Relaxed structures from a DFT study of these cases:
- N in place of one Si atom 0.4 Å below the Sc-terminated ScSi(010) surface; axes c < a < b
- N in place of one Si atom 2.1 Å below the Sc-terminated ScSi(010) surface; axes c < a < b
- N in place of one Si atom 5.4 Å below the Sc-terminated ScSi(010) surface; axes c < a < b

They can include metastable forms, forms that only their symmetry keeps from distorting, and reference structures, such as a clean host or a free molecule. Many lattices were held, and may come from another functional. Learned potentials proposed many of the starting structures, and made any amorphous part.

A slab (1 N, 24 Sc and 23 Si atoms), relaxed in rev-vdW-DF2 with the first 16 atoms held:
48
Lattice="7.9506 0 0 -3.9753 7.3165 0 0 0 26.1" pbc="T T F"
Sc 1.988 2.744 5.5
Sc 5.963 2.744 5.5
Sc -1.988 6.402 5.5
Sc 1.988 6.402 5.5
Si 0 0.915 6.062
Si 3.975 0.915 6.062
Si 0 4.573 6.062
Si 3.975 4.573 6.062
Si 0 2.744 7.682
Si 3.975 2.744 7.682
Si 0 6.402 7.682
Si 3.975 6.402 7.682
Sc 1.988 0.915 8.244
Sc 5.963 0.915 8.244
Sc -1.988 4.573 8.244
Sc 1.988 4.573 8.244
Sc -0.003 2.739 10.434
Sc 3.975 2.741 10.435
Sc -0.002 6.405 10.43
Sc 3.974 6.402 10.429
Si 1.984 0.915 11.004
Si 5.961 0.916 10.994
Si -1.982 4.571 10.993
Si 1.982 4.565 10.995
Si 1.979 2.738 12.625
Si 5.968 2.74 12.612
Si -1.99 6.403 12.603
Si 1.986 6.403 12.587
Sc 3.972 4.565 13.145
Sc -0.003 0.91 13.213
Sc 3.968 0.905 13.197
Sc 0.005 4.582 13.203
Sc -1.984 6.387 15.344
Sc 1.977 6.446 15.314
Sc 1.963 2.743 15.404
Sc 5.973 2.772 15.362
Si 3.989 4.589 15.833
Si -0.055 0.853 16.037
Si 3.934 0.936 15.982
Si 0.049 4.602 15.97
Si 0.07 2.759 17.564
Si 3.874 2.832 17.566
Si 0.189 6.425 17.595
Sc 5.907 1.154 18.029
Sc -1.968 4.654 18.095
Sc 3.065 5.542 18.129
Sc 1.769 0.571 18.158
N -3.118 6.183 18.781

A slab (1 N, 24 Sc and 23 Si atoms), relaxed in rev-vdW-DF2 with the first 16 atoms held:
48
Lattice="7.9506 0 0 -3.9753 7.3165 0 0 0 26.1" pbc="T T F"
Sc 1.988 2.744 5.5
Sc 5.963 2.744 5.5
Sc -1.988 6.402 5.5
Sc 1.988 6.402 5.5
Si 0 0.915 6.062
Si 3.975 0.915 6.062
Si 0 4.573 6.062
Si 3.975 4.573 6.062
Si 0 2.744 7.682
Si 3.975 2.744 7.682
Si 0 6.402 7.682
Si 3.975 6.402 7.682
Sc 1.988 0.915 8.244
Sc 5.963 0.915 8.244
Sc -1.988 4.573 8.244
Sc 1.988 4.573 8.244
Sc -0.002 2.742 10.435
Sc 3.973 2.745 10.435
Sc -0.002 6.402 10.427
Sc 3.973 6.402 10.43
Si 1.991 0.919 10.997
Si 5.955 0.919 10.996
Si -1.984 4.568 10.996
Si 1.98 4.568 10.996
Si 1.985 2.744 12.624
Si 5.96 2.744 12.624
Si -1.984 6.401 12.595
Si 1.978 6.401 12.595
Sc -0.003 0.915 13.162
Sc 3.972 0.899 13.208
Sc -0.003 4.588 13.209
Sc 3.972 4.572 13.163
Sc -1.984 6.402 15.328
Sc 1.975 6.404 15.328
Sc 1.983 2.745 15.397
Sc 5.959 2.745 15.395
Si -0.005 0.929 15.868
Si 3.971 4.56 15.868
Si 3.97 0.897 16.012
Si -0.004 4.594 16.012
Si 3.97 2.689 17.598
Si -0.005 2.801 17.599
Si -0.005 6.404 17.645
Sc 1.553 0.605 18.109
Sc 6.376 0.615 18.105
Sc -2.411 4.875 18.105
Sc 2.412 4.885 18.109
N 3.969 6.403 18.563

A slab (1 N, 24 Sc and 23 Si atoms), relaxed in rev-vdW-DF2 with the first 16 atoms held:
48
Lattice="7.9506 0 0 -3.9753 7.3165 0 0 0 26.1" pbc="T T F"
Sc 1.988 2.744 5.5
Sc 5.963 2.744 5.5
Sc -1.988 6.402 5.5
Sc 1.988 6.402 5.5
Si 0 0.915 6.062
Si 3.975 0.915 6.062
Si 0 4.573 6.062
Si 3.975 4.573 6.062
Si 0 2.744 7.682
Si 3.975 2.744 7.682
Si 0 6.402 7.682
Si 3.975 6.402 7.682
Sc 1.988 0.915 8.244
Sc 5.963 0.915 8.244
Sc -1.988 4.573 8.244
Sc 1.988 4.573 8.244
Sc -0.001 2.748 10.44
Sc 3.974 2.737 10.424
Sc -0.001 6.398 10.44
Sc 3.974 6.409 10.424
Si 1.986 0.915 11.015
Si 5.961 0.915 11.014
Si -1.987 4.573 10.973
Si 1.983 4.573 10.973
Si 1.987 2.746 12.613
Si 5.96 2.746 12.613
Si -1.99 6.401 12.613
Si 1.987 6.401 12.614
Sc 3.974 4.573 13.118
Sc -0.002 0.944 13.197
Sc 3.973 0.886 13.197
Sc -0.002 4.573 13.177
N 3.975 4.573 15.181
Sc 2.284 2.966 15.381
Sc 5.661 2.966 15.38
Sc -2.29 6.18 15.381
Sc 2.284 6.18 15.381
Si 3.972 0.839 15.944
Si -0.004 0.991 15.944
Si -0.003 4.574 15.927
Si -0.004 2.77 17.579
Si -0.003 6.376 17.579
Si 3.971 2.698 17.77
Si 3.971 6.449 17.771
Sc 1.984 0.914 18.011
Sc 5.959 0.915 18.012
Sc -2.005 4.573 18.058
Sc 1.997 4.573 18.06

A slab (1 N, 24 Sc and 23 Si atoms), relaxed in rev-vdW-DF2 with the first 16 atoms held:
48
Lattice="7.9506 0 0 -3.9753 7.3165 0 0 0 26.1" pbc="T T F"
Sc 1.988 2.744 5.5
Sc 5.963 2.744 5.5
Sc -1.988 6.402 5.5
Sc 1.988 6.402 5.5
Si 0 0.915 6.062
Si 3.975 0.915 6.062
Si 0 4.573 6.062
Si 3.975 4.573 6.062
Si 0 2.744 7.682
Si 3.975 2.744 7.682
Si 0 6.402 7.682
Si 3.975 6.402 7.682
Sc 1.988 0.915 8.244
Sc 5.963 0.915 8.244
Sc -1.988 4.573 8.244
Sc 1.988 4.573 8.244
Sc 0 2.75 10.434
Sc 3.971 2.737 10.426
Sc 0 6.392 10.434
Sc 3.971 6.405 10.426
Si 1.984 0.929 10.991
Si 5.959 0.895 10.991
Si -2 4.571 10.978
Si 1.999 4.571 11.013
Si 2.002 2.746 12.639
Si 5.951 2.736 12.558
Si -2 6.405 12.558
Si 2.001 6.395 12.639
Sc -0.015 0.948 13.189
Sc 3.96 0.877 13.189
Sc 0.006 4.571 13.159
Sc 4.012 4.571 13.305
Sc 5.747 2.776 15.263
N 4.556 4.569 15.327
Sc -2.204 6.363 15.263
Sc 1.986 2.801 15.42
Sc 1.985 6.339 15.42
Si 3.822 0.868 15.94
Si -0.153 0.955 15.94
Si -0.069 4.569 15.918
Sc 5.357 4.569 17.474
Si -0.28 2.788 17.557
Si -0.28 6.351 17.556
Si 3.602 2.627 17.785
Si 3.603 6.512 17.783
Sc 1.706 0.837 18.046
Sc 5.682 0.985 18.046
Sc 1.724 4.57 18.122

A slab (1 N, 24 Sc and 23 Si atoms), relaxed in rev-vdW-DF2 with the first 16 atoms held:
48
Lattice="7.9506 0 0 -3.9753 7.3165 0 0 0 26.1" pbc="T T F"
Sc 1.988 2.744 5.5
Sc 5.963 2.744 5.5
Sc -1.988 6.402 5.5
Sc 1.988 6.402 5.5
Si 0 0.915 6.062
Si 3.975 0.915 6.062
Si 0 4.573 6.062
Si 3.975 4.573 6.062
Si 0 2.744 7.682
Si 3.975 2.744 7.682
Si 0 6.402 7.682
Si 3.975 6.402 7.682
Sc 1.988 0.915 8.244
Sc 5.963 0.915 8.244
Sc -1.988 4.573 8.244
Sc 1.988 4.573 8.244
Sc -0.002 2.744 10.413
Sc 3.974 2.744 10.412
Sc -0.003 6.402 10.464
Sc 3.973 6.402 10.464
Si 1.986 0.889 10.966
Si 5.961 0.935 11.035
Si -1.99 4.553 11.035
Si 1.985 4.601 10.964
Si 5.959 2.744 12.646
Si -1.992 6.327 12.64
Si 1.984 6.479 12.641
Sc 0.303 1.149 13.234
Sc 3.668 1.144 13.234
Sc 0.302 4.342 13.234
Sc 3.661 4.338 13.234
N 1.979 2.749 13.472
Sc 5.957 2.745 15.423
Sc -1.994 6.376 15.42
Sc 1.982 6.43 15.42
Sc 1.981 2.743 15.528
Si -0.007 0.919 15.993
Si 3.97 0.919 15.993
Si -0.007 4.57 15.993
Si 3.97 4.57 15.992
Si -0.006 6.403 17.648
Si 3.969 6.403 17.648
Si -0.011 2.745 17.723
Si 3.974 2.745 17.723
Sc 1.981 0.906 18.082
Sc 5.957 0.919 18.056
Sc -1.994 4.57 18.055
Sc 1.982 4.584 18.082
